Relaxed structures from a DFT study of O at the Σ5 (210)[001] symmetric tilt grain boundary in bcc Mo

They can include metastable forms and reference structures, such as a clean host or a free molecule. Learned potentials proposed many of the starting structures, and made any amorphous part.

A slab (145 Mo and 1 O atoms), relaxed in r2SCAN with the first 21 atoms held:
146
Lattice="12.6031 0 0 0 7.0453 0 0 0 38.36" pbc="T T F"
Mo 2.376 6.385 17.696
Mo 5.518 6.445 17.735
Mo 8.611 6.407 17.716
Mo 11.773 6.369 17.674
Mo 0.765 4.234 18.107
Mo 3.894 4.19 18.112
Mo 7.087 4.167 18.13
Mo 10.257 4.192 18.113
Mo 11.947 1.785 18.876
Mo 1.913 1.766 19.008
Mo 9.458 1.677 19.153
Mo 4.397 1.759 19.28
Mo 6.964 1.787 19.431
Mo 2.398 4.194 20.187
Mo 5.528 4.236 20.19
Mo 8.638 4.195 20.188
Mo 11.805 4.174 20.171
Mo 0.776 6.447 20.563
Mo 3.915 6.391 20.597
Mo 7.118 6.372 20.633
Mo 10.282 6.41 20.575
O 8.617 2.076 6.078
Mo 5.504 4.849 6.503
Mo 7.043 2.857 7.009
Mo 10.21 2.74 7.099
Mo 3.983 2.854 7.122
Mo 0.739 2.747 7.167
Mo 8.652 0.695 7.725
Mo 2.338 0.775 7.728
Mo 5.499 0.841 7.726
Mo 11.797 0.809 7.728
Mo 3.942 5.642 8.333
Mo 7.045 5.618 8.328
Mo 0.808 5.736 8.412
Mo 10.217 5.697 8.392
Mo 2.34 3.566 9.044
Mo 5.481 3.551 9.141
Mo 8.653 3.56 9.067
Mo 11.81 3.567 9.051
Mo 0.761 1.424 9.796
Mo 3.912 1.415 9.783
Mo 7.085 1.419 9.763
Mo 10.225 1.42 9.778
Mo 11.789 6.353 10.447
Mo 8.652 6.349 10.483
Mo 2.336 6.351 10.477
Mo 5.5 6.357 10.475
Mo 0.758 4.233 11.174
Mo 3.917 4.244 11.193
Mo 7.072 4.246 11.209
Mo 10.223 4.241 11.19
Mo 2.35 2.137 11.897
Mo 5.497 2.127 11.921
Mo 8.639 2.133 11.894
Mo 11.794 2.125 11.9
Mo 0.772 0.014 12.579
Mo 3.926 0.021 12.607
Mo 7.071 0.025 12.62
Mo 10.209 0.016 12.584
Mo 2.348 4.969 13.314
Mo 5.498 4.963 13.317
Mo 8.638 4.957 13.319
Mo 11.79 4.968 13.29
Mo 0.769 2.856 13.961
Mo 3.923 2.856 14
Mo 7.069 2.852 14.024
Mo 10.213 2.852 13.98
Mo 2.352 0.715 14.712
Mo 5.496 0.712 14.736
Mo 8.631 0.71 14.721
Mo 11.791 0.711 14.705
Mo 0.771 5.673 15.414
Mo 3.923 5.681 15.446
Mo 10.214 5.675 15.425
Mo 7.066 5.687 15.47
Mo 5.488 3.55 16.104
Mo 8.659 3.549 16.101
Mo 2.325 3.553 16.087
Mo 11.807 3.552 16.069
Mo 0.765 1.405 16.668
Mo 10.238 1.411 16.701
Mo 3.877 1.421 16.77
Mo 7.083 1.435 16.865
Mo 11.807 1.435 21.444
Mo 2.417 1.422 21.523
Mo 5.528 1.41 21.633
Mo 8.655 1.415 21.605
Mo 0.802 3.543 22.181
Mo 3.967 3.557 22.212
Mo 7.088 3.55 22.226
Mo 10.234 3.553 22.195
Mo 11.829 5.688 22.835
Mo 2.368 5.683 22.859
Mo 5.521 5.678 22.888
Mo 8.68 5.679 22.877
Mo 0.795 0.712 23.564
Mo 3.939 0.713 23.582
Mo 7.102 0.715 23.604
Mo 10.262 0.711 23.569
Mo 2.369 2.857 24.297
Mo 5.522 2.864 24.341
Mo 8.679 2.86 24.326
Mo 11.828 2.856 24.279
Mo 0.794 4.949 24.959
Mo 3.941 4.965 24.992
Mo 7.101 4.963 24.993
Mo 10.257 4.96 24.981
Mo 2.364 0.03 25.695
Mo 5.521 0.028 25.722
Mo 8.682 0.026 25.715
Mo 11.831 0.031 25.681
Mo 0.796 2.136 26.387
Mo 3.941 2.125 26.401
Mo 7.101 2.134 26.417
Mo 10.256 2.125 26.395
Mo 2.371 4.256 27.1
Mo 5.529 4.256 27.125
Mo 8.672 4.255 27.118
Mo 11.825 4.255 27.092
Mo 0.796 6.349 27.771
Mo 7.1 6.348 27.824
Mo 3.957 6.354 27.829
Mo 10.241 6.352 27.822
Mo 2.375 1.41 28.537
Mo 5.535 1.428 28.535
Mo 8.666 1.427 28.53
Mo 11.822 1.409 28.531
Mo 0.797 3.535 29.183
Mo 3.95 3.529 29.198
Mo 10.248 3.529 29.192
Mo 7.099 3.571 29.246
Mo 2.378 5.658 29.972
Mo 5.526 5.701 29.958
Mo 8.672 5.7 29.953
Mo 11.82 5.657 29.968
Mo 0.797 0.773 30.572
Mo 3.967 0.807 30.61
Mo 7.099 0.769 30.575
Mo 10.231 0.806 30.605
Mo 5.473 2.876 31.192
Mo 8.726 2.875 31.19
Mo 2.351 2.887 31.272
Mo 11.846 2.884 31.27
Mo 3.909 4.895 31.801
Mo 10.289 4.896 31.797
Mo 0.795 4.779 31.854

A slab (146 Mo and 1 O atoms), relaxed in r2SCAN with the first 21 atoms held:
147
Lattice="12.6031 0 0 0 7.0453 0 0 0 38.36" pbc="T T F"
Mo 2.376 6.385 17.696
Mo 5.518 6.445 17.735
Mo 8.611 6.407 17.716
Mo 11.773 6.369 17.674
Mo 0.765 4.234 18.107
Mo 3.894 4.19 18.112
Mo 7.087 4.167 18.13
Mo 10.257 4.192 18.113
Mo 11.947 1.785 18.876
Mo 1.913 1.766 19.008
Mo 9.458 1.677 19.153
Mo 4.397 1.759 19.28
Mo 6.964 1.787 19.431
Mo 2.398 4.194 20.187
Mo 5.528 4.236 20.19
Mo 8.638 4.195 20.188
Mo 11.805 4.174 20.171
Mo 0.776 6.447 20.563
Mo 3.915 6.391 20.597
Mo 7.118 6.372 20.633
Mo 10.282 6.41 20.575
O 11.757 2.09 6.057
Mo 8.656 4.839 6.478
Mo 5.476 4.895 6.505
Mo 10.179 2.888 6.988
Mo 0.763 2.728 7.088
Mo 3.95 2.891 7.123
Mo 7.091 2.884 7.056
Mo 11.798 0.726 7.697
Mo 2.327 0.807 7.721
Mo 5.483 0.797 7.714
Mo 8.645 0.808 7.74
Mo 7.063 5.644 8.322
Mo 10.201 5.644 8.322
Mo 0.773 5.724 8.405
Mo 3.947 5.672 8.351
Mo 5.494 3.538 9.115
Mo 2.358 3.577 9.069
Mo 8.628 3.552 9.134
Mo 11.8 3.556 9.053
Mo 10.234 1.427 9.741
Mo 0.771 1.431 9.772
Mo 3.901 1.425 9.773
Mo 7.071 1.406 9.773
Mo 2.328 6.357 10.464
Mo 5.482 6.353 10.502
Mo 8.66 6.356 10.504
Mo 11.806 6.351 10.451
Mo 0.771 4.246 11.185
Mo 3.908 4.247 11.191
Mo 7.071 4.25 11.211
Mo 10.222 4.252 11.181
Mo 2.347 2.132 11.901
Mo 5.499 2.132 11.917
Mo 8.637 2.131 11.916
Mo 11.792 2.126 11.88
Mo 0.77 0.022 12.572
Mo 3.925 0.025 12.601
Mo 7.068 0.029 12.624
Mo 10.211 0.026 12.584
Mo 2.344 4.967 13.308
Mo 5.495 4.96 13.334
Mo 8.639 4.957 13.323
Mo 11.791 4.965 13.294
Mo 0.767 2.857 13.959
Mo 3.921 2.855 13.997
Mo 7.069 2.853 14.022
Mo 10.217 2.856 13.976
Mo 2.351 0.713 14.716
Mo 5.497 0.714 14.741
Mo 8.633 0.708 14.724
Mo 11.792 0.711 14.698
Mo 0.769 5.676 15.41
Mo 3.925 5.682 15.439
Mo 10.214 5.676 15.425
Mo 7.065 5.685 15.469
Mo 5.486 3.546 16.116
Mo 8.659 3.548 16.103
Mo 2.324 3.556 16.086
Mo 11.808 3.552 16.07
Mo 0.764 1.407 16.666
Mo 10.24 1.412 16.699
Mo 3.875 1.421 16.768
Mo 7.083 1.432 16.861
Mo 11.807 1.436 21.443
Mo 2.417 1.424 21.524
Mo 5.528 1.411 21.632
Mo 8.655 1.416 21.605
Mo 0.802 3.544 22.18
Mo 3.967 3.558 22.212
Mo 7.088 3.551 22.226
Mo 10.233 3.553 22.195
Mo 11.828 5.689 22.835
Mo 2.367 5.684 22.859
Mo 5.521 5.679 22.888
Mo 8.68 5.68 22.876
Mo 0.794 0.713 23.564
Mo 3.939 0.714 23.582
Mo 7.101 0.716 23.604
Mo 10.262 0.712 23.569
Mo 2.369 2.858 24.297
Mo 5.522 2.865 24.341
Mo 8.679 2.861 24.326
Mo 11.827 2.856 24.279
Mo 0.794 4.95 24.959
Mo 3.941 4.966 24.992
Mo 7.1 4.965 24.992
Mo 10.256 4.961 24.981
Mo 2.363 0.032 25.695
Mo 5.521 0.029 25.722
Mo 8.682 0.027 25.714
Mo 11.831 0.032 25.681
Mo 0.796 2.138 26.387
Mo 3.941 2.127 26.401
Mo 7.1 2.135 26.417
Mo 10.256 2.126 26.395
Mo 2.37 4.258 27.1
Mo 5.528 4.258 27.125
Mo 8.671 4.256 27.118
Mo 11.825 4.256 27.092
Mo 7.1 6.349 27.824
Mo 0.795 6.351 27.771
Mo 3.957 6.355 27.829
Mo 10.24 6.354 27.822
Mo 2.375 1.412 28.537
Mo 5.535 1.429 28.535
Mo 8.665 1.428 28.53
Mo 11.822 1.411 28.531
Mo 0.797 3.536 29.183
Mo 3.95 3.53 29.197
Mo 10.247 3.53 29.192
Mo 7.099 3.572 29.246
Mo 2.378 5.66 29.972
Mo 5.526 5.703 29.957
Mo 8.672 5.702 29.953
Mo 11.819 5.658 29.968
Mo 0.796 0.774 30.572
Mo 3.966 0.808 30.61
Mo 7.099 0.771 30.575
Mo 10.23 0.808 30.605
Mo 5.473 2.877 31.192
Mo 8.726 2.876 31.19
Mo 2.35 2.888 31.272
Mo 11.845 2.886 31.27
Mo 3.909 4.896 31.801
Mo 10.288 4.897 31.797
Mo 0.794 4.781 31.854

A slab (146 Mo and 1 O atoms), relaxed in r2SCAN with the first 21 atoms held:
147
Lattice="12.6031 0 0 0 7.0453 0 0 0 38.36" pbc="T T F"
Mo 2.376 6.385 17.696
Mo 5.518 6.445 17.735
Mo 8.611 6.407 17.716
Mo 11.773 6.369 17.674
Mo 0.765 4.234 18.107
Mo 3.894 4.19 18.112
Mo 7.087 4.167 18.13
Mo 10.257 4.192 18.113
Mo 11.947 1.785 18.876
Mo 1.913 1.766 19.008
Mo 9.458 1.677 19.153
Mo 4.397 1.759 19.28
Mo 6.964 1.787 19.431
Mo 2.398 4.194 20.187
Mo 5.528 4.236 20.19
Mo 8.638 4.195 20.188
Mo 11.805 4.174 20.171
Mo 0.776 6.447 20.563
Mo 3.915 6.391 20.597
Mo 7.118 6.372 20.633
Mo 10.282 6.41 20.575
Mo 5.483 4.856 6.5
Mo 8.653 4.854 6.497
Mo 0.77 2.686 7.139
Mo 3.973 2.858 7.113
Mo 7.069 2.863 7.06
Mo 10.164 2.86 7.109
Mo 2.33 0.785 7.702
Mo 5.487 0.78 7.721
Mo 8.652 0.779 7.716
Mo 11.811 0.786 7.699
Mo 7.069 5.632 8.32
Mo 3.935 5.65 8.335
Mo 10.204 5.652 8.33
Mo 0.769 5.743 8.419
Mo 2.342 3.546 9.048
Mo 11.797 3.548 9.044
Mo 5.495 3.524 9.12
Mo 8.643 3.523 9.116
Mo 0.769 1.422 9.794
Mo 3.906 1.41 9.777
Mo 7.069 1.392 9.782
Mo 10.233 1.411 9.771
Mo 2.333 6.344 10.459
Mo 5.481 6.344 10.503
Mo 8.657 6.344 10.497
Mo 11.808 6.344 10.455
Mo 0.769 4.235 11.176
Mo 3.913 4.243 11.189
Mo 7.068 4.245 11.216
Mo 10.226 4.243 11.179
Mo 2.348 2.123 11.891
Mo 5.498 2.123 11.915
Mo 8.638 2.123 11.91
Mo 11.793 2.122 11.885
Mo 0.771 0.013 12.575
Mo 3.927 0.016 12.603
Mo 7.067 0.022 12.628
Mo 10.21 0.016 12.59
Mo 5.497 4.95 13.329
Mo 2.348 4.96 13.305
Mo 8.638 4.951 13.322
Mo 11.794 4.96 13.295
Mo 7.068 2.846 14.027
Mo 0.769 2.853 13.96
Mo 3.921 2.851 13.999
Mo 10.215 2.853 13.978
Mo 2.352 0.71 14.714
Mo 5.497 0.708 14.736
Mo 8.633 0.705 14.724
Mo 11.793 0.709 14.699
Mo 0.769 5.672 15.411
Mo 3.924 5.678 15.441
Mo 10.215 5.672 15.427
Mo 7.066 5.682 15.47
Mo 5.486 3.543 16.111
Mo 8.66 3.545 16.103
Mo 11.808 3.549 16.071
Mo 2.325 3.553 16.085
Mo 0.764 1.405 16.666
Mo 10.239 1.41 16.7
Mo 3.875 1.419 16.771
Mo 7.082 1.43 16.866
Mo 11.805 1.437 21.44
Mo 2.416 1.423 21.521
Mo 5.527 1.412 21.633
Mo 8.655 1.416 21.605
Mo 0.801 3.544 22.182
Mo 3.966 3.559 22.215
Mo 7.087 3.552 22.23
Mo 10.232 3.554 22.199
Mo 11.827 5.689 22.835
Mo 2.366 5.683 22.858
Mo 5.52 5.681 22.884
Mo 8.678 5.68 22.876
Mo 0.793 0.713 23.565
Mo 3.938 0.715 23.581
Mo 7.1 0.718 23.605
Mo 10.259 0.711 23.572
Mo 2.366 2.854 24.293
Mo 5.52 2.866 24.339
Mo 8.678 2.861 24.326
Mo 11.825 2.853 24.279
Mo 0.79 4.947 24.96
Mo 3.939 4.967 24.993
Mo 7.099 4.966 24.997
Mo 10.254 4.96 24.984
Mo 2.36 0.031 25.689
Mo 5.519 0.033 25.72
Mo 8.681 0.029 25.715
Mo 11.827 0.028 25.683
Mo 0.79 2.138 26.392
Mo 3.936 2.128 26.404
Mo 7.1 2.137 26.422
Mo 10.254 2.128 26.401
Mo 2.368 4.254 27.086
Mo 5.527 4.258 27.124
Mo 8.667 4.256 27.114
Mo 11.822 4.25 27.097
Mo 0.792 6.348 27.759
Mo 7.103 6.346 27.827
Mo 3.951 6.354 27.825
Mo 10.234 6.353 27.817
Mo 2.363 1.412 28.527
Mo 5.531 1.433 28.532
Mo 8.666 1.433 28.536
Mo 11.816 1.403 28.54
Mo 0.789 3.527 29.205
Mo 3.945 3.53 29.21
Mo 10.246 3.534 29.215
Mo 7.094 3.578 29.261
Mo 2.376 5.676 29.925
Mo 5.514 5.715 29.947
Mo 8.621 5.719 29.947
Mo 11.821 5.649 29.96
Mo 0.8 0.739 30.592
Mo 3.983 0.789 30.62
Mo 7.073 0.772 30.567
Mo 10.215 0.765 30.607
Mo 2.339 2.876 31.232
Mo 5.455 2.859 31.192
Mo 8.741 2.92 31.19
Mo 11.842 2.823 31.289
Mo 10.342 4.881 31.848
Mo 3.799 4.981 31.801
Mo 0.853 4.783 31.942
O 11.857 4.189 32.971

A slab (145 Mo and 1 O atoms), relaxed in r2SCAN with the first 21 atoms held:
146
Lattice="12.6031 0 0 0 7.0453 0 0 0 38.36" pbc="T T F"
Mo 2.376 6.385 17.696
Mo 5.518 6.445 17.735
Mo 8.611 6.407 17.716
Mo 11.773 6.369 17.674
Mo 0.765 4.234 18.107
Mo 3.894 4.19 18.112
Mo 7.087 4.167 18.13
Mo 10.257 4.192 18.113
Mo 11.947 1.785 18.876
Mo 1.913 1.766 19.008
Mo 9.458 1.677 19.153
Mo 4.397 1.759 19.28
Mo 6.964 1.787 19.431
Mo 2.398 4.194 20.187
Mo 5.528 4.236 20.19
Mo 8.638 4.195 20.188
Mo 11.805 4.174 20.171
Mo 0.776 6.447 20.563
Mo 3.915 6.391 20.597
Mo 7.118 6.372 20.633
Mo 10.282 6.41 20.575
Mo 5.513 4.926 6.523
Mo 8.616 4.926 6.52
O 0.766 7.024 6.767
Mo 7.066 2.893 7.07
Mo 3.994 2.848 7.16
Mo 10.137 2.849 7.155
Mo 2.359 0.745 7.68
Mo 11.774 0.745 7.676
Mo 5.483 0.794 7.724
Mo 8.65 0.793 7.719
Mo 3.933 5.707 8.329
Mo 7.066 5.65 8.348
Mo 10.201 5.708 8.324
Mo 0.767 5.665 8.428
Mo 5.487 3.514 9.118
Mo 8.646 3.513 9.114
Mo 2.344 3.554 9.057
Mo 11.791 3.554 9.053
Mo 0.766 1.46 9.738
Mo 3.913 1.42 9.805
Mo 7.066 1.409 9.79
Mo 10.221 1.42 9.798
Mo 2.321 6.359 10.448
Mo 11.814 6.359 10.444
Mo 5.467 6.352 10.514
Mo 8.666 6.352 10.508
Mo 0.766 4.238 11.167
Mo 3.895 4.259 11.178
Mo 7.066 4.253 11.236
Mo 10.239 4.26 11.168
Mo 2.346 2.128 11.892
Mo 5.49 2.128 11.917
Mo 8.642 2.127 11.912
Mo 11.79 2.127 11.886
Mo 0.769 0.022 12.558
Mo 3.926 0.016 12.614
Mo 7.065 0.036 12.638
Mo 10.207 0.014 12.601
Mo 2.343 4.96 13.297
Mo 5.497 4.951 13.334
Mo 8.636 4.952 13.327
Mo 11.795 4.96 13.287
Mo 7.066 2.849 14.04
Mo 0.767 2.857 13.959
Mo 3.917 2.858 13.99
Mo 10.217 2.859 13.969
Mo 2.349 0.712 14.712
Mo 5.494 0.709 14.736
Mo 8.633 0.707 14.724
Mo 11.793 0.711 14.697
Mo 0.768 5.675 15.406
Mo 3.921 5.679 15.444
Mo 10.216 5.673 15.43
Mo 7.065 5.684 15.467
Mo 5.487 3.542 16.116
Mo 8.658 3.544 16.107
Mo 2.323 3.557 16.082
Mo 11.808 3.552 16.068
Mo 0.764 1.407 16.665
Mo 10.24 1.412 16.699
Mo 3.873 1.422 16.768
Mo 7.082 1.429 16.872
Mo 11.807 1.436 21.444
Mo 2.417 1.423 21.523
Mo 5.528 1.409 21.633
Mo 8.655 1.414 21.605
Mo 0.802 3.542 22.18
Mo 7.088 3.55 22.226
Mo 3.968 3.558 22.211
Mo 10.233 3.552 22.195
Mo 11.829 5.688 22.835
Mo 2.367 5.683 22.859
Mo 5.521 5.678 22.887
Mo 8.68 5.679 22.877
Mo 0.795 0.712 23.564
Mo 3.939 0.713 23.582
Mo 7.101 0.715 23.604
Mo 10.262 0.711 23.569
Mo 2.369 2.857 24.297
Mo 5.522 2.864 24.341
Mo 8.679 2.86 24.326
Mo 11.828 2.855 24.279
Mo 0.794 4.949 24.959
Mo 3.941 4.965 24.992
Mo 7.101 4.963 24.993
Mo 10.257 4.96 24.981
Mo 2.363 0.03 25.695
Mo 5.521 0.027 25.722
Mo 8.682 0.026 25.714
Mo 11.831 0.03 25.681
Mo 0.796 2.136 26.387
Mo 3.941 2.125 26.401
Mo 7.101 2.133 26.417
Mo 10.256 2.124 26.395
Mo 2.371 4.256 27.1
Mo 5.529 4.256 27.125
Mo 8.671 4.255 27.118
Mo 11.825 4.254 27.092
Mo 0.796 6.349 27.771
Mo 7.1 6.347 27.824
Mo 3.957 6.353 27.829
Mo 10.241 6.352 27.822
Mo 2.375 1.41 28.536
Mo 5.535 1.427 28.535
Mo 8.665 1.426 28.53
Mo 11.822 1.409 28.531
Mo 0.797 3.534 29.182
Mo 3.95 3.529 29.197
Mo 10.248 3.528 29.192
Mo 7.099 3.571 29.246
Mo 2.378 5.658 29.972
Mo 5.526 5.701 29.957
Mo 8.672 5.7 29.953
Mo 11.82 5.656 29.968
Mo 0.797 0.772 30.572
Mo 3.967 0.806 30.61
Mo 7.099 0.769 30.575
Mo 10.231 0.806 30.605
Mo 5.473 2.876 31.192
Mo 8.726 2.874 31.19
Mo 2.35 2.886 31.272
Mo 11.846 2.884 31.269
Mo 3.909 4.895 31.801
Mo 10.289 4.896 31.797
Mo 0.794 4.779 31.854

A slab (145 Mo atoms), relaxed in r2SCAN with the first 21 atoms held:
145
Lattice="12.6031 0 0 0 7.0453 0 0 0 38.36" pbc="T T F"
Mo 2.376 6.385 17.697
Mo 5.518 6.445 17.735
Mo 8.611 6.407 17.716
Mo 11.773 6.369 17.674
Mo 0.765 4.234 18.107
Mo 3.894 4.19 18.112
Mo 7.087 4.167 18.13
Mo 10.257 4.192 18.113
Mo 11.947 1.785 18.876
Mo 1.913 1.766 19.008
Mo 9.458 1.677 19.154
Mo 4.397 1.759 19.28
Mo 6.964 1.787 19.431
Mo 2.398 4.194 20.187
Mo 5.528 4.236 20.19
Mo 8.638 4.196 20.187
Mo 11.805 4.175 20.171
Mo 0.776 6.447 20.563
Mo 3.916 6.391 20.597
Mo 7.118 6.372 20.633
Mo 10.282 6.41 20.575
Mo 5.5 4.892 6.508
Mo 8.632 4.89 6.505
Mo 7.067 2.856 7.06
Mo 4.016 2.863 7.156
Mo 10.117 2.865 7.151
Mo 5.522 0.77 7.711
Mo 8.614 0.769 7.706
Mo 2.399 0.723 7.783
Mo 11.737 0.723 7.78
Mo 7.067 5.624 8.349
Mo 3.923 5.688 8.323
Mo 10.214 5.689 8.319
Mo 0.768 5.738 8.441
Mo 5.487 3.5 9.112
Mo 8.648 3.499 9.108
Mo 2.338 3.57 9.058
Mo 11.799 3.571 9.054
Mo 0.767 1.459 9.73
Mo 3.893 1.394 9.777
Mo 7.067 1.396 9.792
Mo 10.242 1.395 9.77
Mo 2.322 6.348 10.481
Mo 5.473 6.338 10.511
Mo 8.661 6.338 10.505
Mo 11.815 6.348 10.477
Mo 0.767 4.236 11.165
Mo 3.899 4.245 11.175
Mo 7.067 4.247 11.24
Mo 10.237 4.247 11.166
Mo 2.342 2.121 11.885
Mo 5.495 2.123 11.92
Mo 8.639 2.122 11.915
Mo 11.797 2.12 11.879
Mo 0.77 0.02 12.567
Mo 3.927 0.012 12.605
Mo 7.065 0.031 12.633
Mo 10.207 0.011 12.592
Mo 5.498 4.947 13.334
Mo 8.634 4.948 13.327
Mo 2.343 4.954 13.303
Mo 11.795 4.954 13.293
Mo 7.066 2.841 14.03
Mo 0.768 2.856 13.96
Mo 3.921 2.853 13.989
Mo 10.214 2.855 13.968
Mo 2.35 0.71 14.711
Mo 5.496 0.705 14.739
Mo 8.632 0.703 14.728
Mo 11.792 0.709 14.696
Mo 0.769 5.674 15.408
Mo 3.921 5.678 15.442
Mo 10.216 5.671 15.428
Mo 7.065 5.678 15.461
Mo 5.487 3.539 16.117
Mo 8.659 3.542 16.107
Mo 11.808 3.55 16.07
Mo 2.323 3.554 16.084
Mo 0.764 1.405 16.665
Mo 10.242 1.41 16.698
Mo 3.873 1.42 16.767
Mo 7.083 1.426 16.863
Mo 11.807 1.437 21.444
Mo 2.417 1.423 21.524
Mo 5.528 1.41 21.633
Mo 8.656 1.415 21.605
Mo 0.802 3.543 22.18
Mo 3.968 3.558 22.211
Mo 7.088 3.551 22.226
Mo 10.234 3.553 22.195
Mo 11.829 5.689 22.836
Mo 2.368 5.684 22.859
Mo 5.521 5.679 22.888
Mo 8.68 5.68 22.877
Mo 0.795 0.713 23.564
Mo 3.94 0.714 23.582
Mo 7.102 0.716 23.604
Mo 10.263 0.712 23.569
Mo 2.37 2.858 24.297
Mo 5.522 2.865 24.341
Mo 8.68 2.861 24.327
Mo 11.829 2.856 24.279
Mo 0.795 4.95 24.959
Mo 3.942 4.966 24.992
Mo 7.102 4.964 24.993
Mo 10.258 4.961 24.981
Mo 2.364 0.031 25.695
Mo 5.522 0.029 25.722
Mo 8.683 0.027 25.715
Mo 11.832 0.031 25.681
Mo 0.797 2.137 26.387
Mo 3.942 2.126 26.401
Mo 7.102 2.135 26.417
Mo 10.257 2.126 26.395
Mo 2.372 4.257 27.1
Mo 5.53 4.257 27.125
Mo 8.672 4.256 27.119
Mo 11.827 4.256 27.092
Mo 7.101 6.349 27.824
Mo 0.797 6.351 27.772
Mo 3.958 6.355 27.829
Mo 10.242 6.353 27.822
Mo 2.376 1.412 28.537
Mo 5.536 1.429 28.535
Mo 8.667 1.428 28.53
Mo 11.823 1.411 28.532
Mo 0.799 3.536 29.183
Mo 3.951 3.53 29.198
Mo 10.249 3.53 29.193
Mo 7.101 3.573 29.246
Mo 2.379 5.66 29.972
Mo 5.527 5.703 29.958
Mo 8.674 5.702 29.954
Mo 11.821 5.658 29.968
Mo 0.798 0.774 30.572
Mo 3.968 0.808 30.61
Mo 7.101 0.771 30.575
Mo 10.232 0.808 30.605
Mo 5.474 2.878 31.193
Mo 8.727 2.877 31.19
Mo 2.352 2.888 31.272
Mo 11.847 2.886 31.269
Mo 3.91 4.897 31.802
Mo 10.291 4.898 31.798
Mo 0.796 4.781 31.855

A slab (145 Mo and 1 O atoms), relaxed in r2SCAN with the first 21 atoms held:
146
Lattice="12.6031 0 0 0 7.0453 0 0 0 38.36" pbc="T T F"
Mo 2.376 6.385 17.696
Mo 5.518 6.445 17.735
Mo 8.611 6.407 17.716
Mo 11.773 6.369 17.674
Mo 0.765 4.234 18.107
Mo 3.894 4.19 18.112
Mo 7.087 4.167 18.13
Mo 10.257 4.192 18.113
Mo 11.947 1.785 18.876
Mo 1.913 1.766 19.008
Mo 9.458 1.677 19.153
Mo 4.397 1.759 19.28
Mo 6.964 1.787 19.431
Mo 2.398 4.194 20.187
Mo 5.528 4.236 20.19
Mo 8.638 4.195 20.188
Mo 11.805 4.174 20.171
Mo 0.776 6.447 20.563
Mo 3.915 6.391 20.597
Mo 7.118 6.372 20.633
Mo 10.282 6.41 20.575
Mo 5.481 4.862 6.5
Mo 8.651 4.86 6.497
Mo 0.768 2.692 7.139
Mo 3.972 2.864 7.113
Mo 7.067 2.869 7.06
Mo 10.162 2.867 7.109
Mo 2.329 0.791 7.702
Mo 5.486 0.786 7.721
Mo 8.65 0.785 7.716
Mo 11.809 0.792 7.699
Mo 7.067 5.638 8.32
Mo 3.933 5.656 8.335
Mo 10.203 5.658 8.33
Mo 0.767 5.749 8.419
Mo 2.341 3.552 9.048
Mo 11.796 3.553 9.043
Mo 5.494 3.53 9.12
Mo 8.642 3.529 9.116
Mo 0.767 1.427 9.794
Mo 3.904 1.415 9.777
Mo 7.067 1.397 9.782
Mo 10.232 1.416 9.771
Mo 2.331 6.349 10.459
Mo 5.479 6.349 10.503
Mo 8.656 6.349 10.497
Mo 11.806 6.349 10.455
Mo 0.767 4.239 11.176
Mo 3.912 4.247 11.189
Mo 7.067 4.249 11.215
Mo 10.224 4.248 11.18
Mo 2.346 2.128 11.891
Mo 5.497 2.128 11.915
Mo 8.637 2.127 11.91
Mo 11.792 2.127 11.885
Mo 0.77 0.017 12.575
Mo 3.926 0.02 12.603
Mo 7.066 0.026 12.628
Mo 10.208 0.019 12.59
Mo 2.346 4.963 13.305
Mo 5.496 4.953 13.329
Mo 8.637 4.954 13.322
Mo 11.792 4.963 13.295
Mo 7.066 2.849 14.026
Mo 0.768 2.856 13.96
Mo 3.921 2.854 13.999
Mo 10.214 2.856 13.978
Mo 2.351 0.712 14.714
Mo 5.496 0.71 14.736
Mo 8.633 0.707 14.724
Mo 11.792 0.711 14.699
Mo 0.769 5.674 15.411
Mo 3.923 5.68 15.441
Mo 10.214 5.674 15.427
Mo 7.065 5.684 15.47
Mo 5.486 3.544 16.111
Mo 8.659 3.546 16.102
Mo 11.808 3.55 16.071
Mo 2.324 3.554 16.085
Mo 0.764 1.406 16.666
Mo 10.239 1.41 16.7
Mo 3.874 1.42 16.769
Mo 7.081 1.431 16.865
Mo 11.808 1.436 21.437
Mo 2.416 1.426 21.521
Mo 5.526 1.41 21.631
Mo 8.654 1.414 21.602
Mo 0.802 3.549 22.188
Mo 3.965 3.56 22.216
Mo 7.085 3.554 22.232
Mo 10.232 3.552 22.2
Mo 11.826 5.69 22.825
Mo 2.365 5.686 22.855
Mo 5.52 5.678 22.887
Mo 8.677 5.679 22.87
Mo 0.793 0.716 23.562
Mo 3.938 0.717 23.585
Mo 7.1 0.717 23.603
Mo 10.259 0.714 23.574
Mo 2.369 2.858 24.298
Mo 5.519 2.86 24.339
Mo 8.675 2.861 24.32
Mo 11.825 2.856 24.271
Mo 0.793 4.959 24.969
Mo 3.939 4.968 24.997
Mo 7.096 4.968 25.007
Mo 10.251 4.964 24.981
Mo 2.359 0.025 25.697
Mo 5.512 0.023 25.724
Mo 8.672 0.029 25.709
Mo 11.821 0.03 25.663
Mo 0.79 2.137 26.385
Mo 3.94 2.137 26.411
Mo 7.096 2.136 26.415
Mo 10.251 2.131 26.395
Mo 5.519 4.246 27.118
Mo 2.374 4.25 27.113
Mo 8.662 4.252 27.117
Mo 11.826 4.255 27.076
Mo 10.247 6.349 27.814
Mo 0.809 6.358 27.792
Mo 3.955 6.351 27.834
Mo 7.086 6.355 27.847
Mo 2.378 1.425 28.523
Mo 5.514 1.434 28.508
Mo 8.659 1.431 28.529
Mo 11.829 1.414 28.5
Mo 0.787 3.549 29.192
Mo 10.244 3.543 29.199
Mo 3.932 3.553 29.274
Mo 7.092 3.559 29.271
Mo 2.321 5.66 29.938
Mo 11.79 5.69 29.931
Mo 5.518 5.75 29.872
Mo 8.684 5.682 29.953
Mo 0.795 0.757 30.586
Mo 3.95 0.777 30.589
Mo 7.078 0.805 30.608
Mo 10.187 0.781 30.597
Mo 5.513 2.679 31.171
Mo 8.725 2.861 31.186
Mo 11.826 2.87 31.174
Mo 2.365 2.809 31.3
Mo 10.374 4.985 31.795
Mo 0.796 4.822 31.906
O 2.078 3.849 32.921
